Hf3Ga3AlTl5 (F222)

This crystal was modelled from HfGaAl2 (I4/mmm; itself a constructed crystal) by replacing 83.3% of the Al by Tl in an ordered pattern.

How was it computed?
r2SCAN: meta-GGA DFT (VASP), gave the structure
PBEsol: plane-wave DFT (GPAW), relaxed for itself
SevenNet-0: machine-learned potential, relaxed for itself
BEEF-vdW: plane-wave DFT (VASP), relaxed for itself

Computing times, on virtual CPUs of a shared Intel Xeon server
Method | k-points | One run
r2SCAN (VASP) | 7×7×7 | not given
PBEsol (GPAW) | 7×7×7 | 6.6 min on 8 CPUs
BEEF-vdW (VASP) | 7×7×7 | not given
SevenNet-0 | n/a | under 1 s on 1 CPU
One run is the wall time to compute the 12-atom cell from scratch, at fixed geometry with those k-points, plus any analysis of its bands, orbitals and charges, which differs between methods.

BEEF-vdW is a GGA with nonlocal correlation for dispersion forces, fitted with surface chemistry in mind. The density of states is a broadened average over interpolated bands, and can be 20% or more from the value at the Fermi level itself.

What does the calculation predict?
Property | r2SCAN | PBEsol | SevenNet-0 | BEEF-vdW
Formation energy (eV/atom) | 0.028 | −0.061 | 0.054 | 0.136
Volume per atom (Å³) | 20.66 | 20.19 | 21.54 | 21.73
Density of states within 0.4 eV of E_F (states/eV per atom) | 0.31 | 0.33 | n/a | 0.39

It has no band gap in r2SCAN.

What is known of its stability?
At 0 K, SevenNet-0 finds it unstable, with imaginary vibration at the zone centre (down to 36i cm⁻¹). In r2SCAN it is unstable against its elements.

Where are the atoms?
data_Hf3Ga3AlTl5
_symmetry_space_group_name_H-M 'F222'
_symmetry_Int_Tables_number 22
_cell_length_a 5.801
_cell_length_b 9.81
_cell_length_c 17.426
_cell_angle_alpha 90
_cell_angle_beta 90
_cell_angle_gamma 90
loop_
_atom_site_label
_atom_site_fract_x
_atom_site_fract_y
_atom_site_fract_z
Tl1 0.25 0.25 0.25
Tl2 0.25 0.25 0.5934
Al1 0.25 0.25 0.75
Tl3 0.25 0.25 0.0771
Ga1 0 0 0.168
Ga2 0 0 0.5
Hf1 0 0 0.3303
Hf2 0 0 0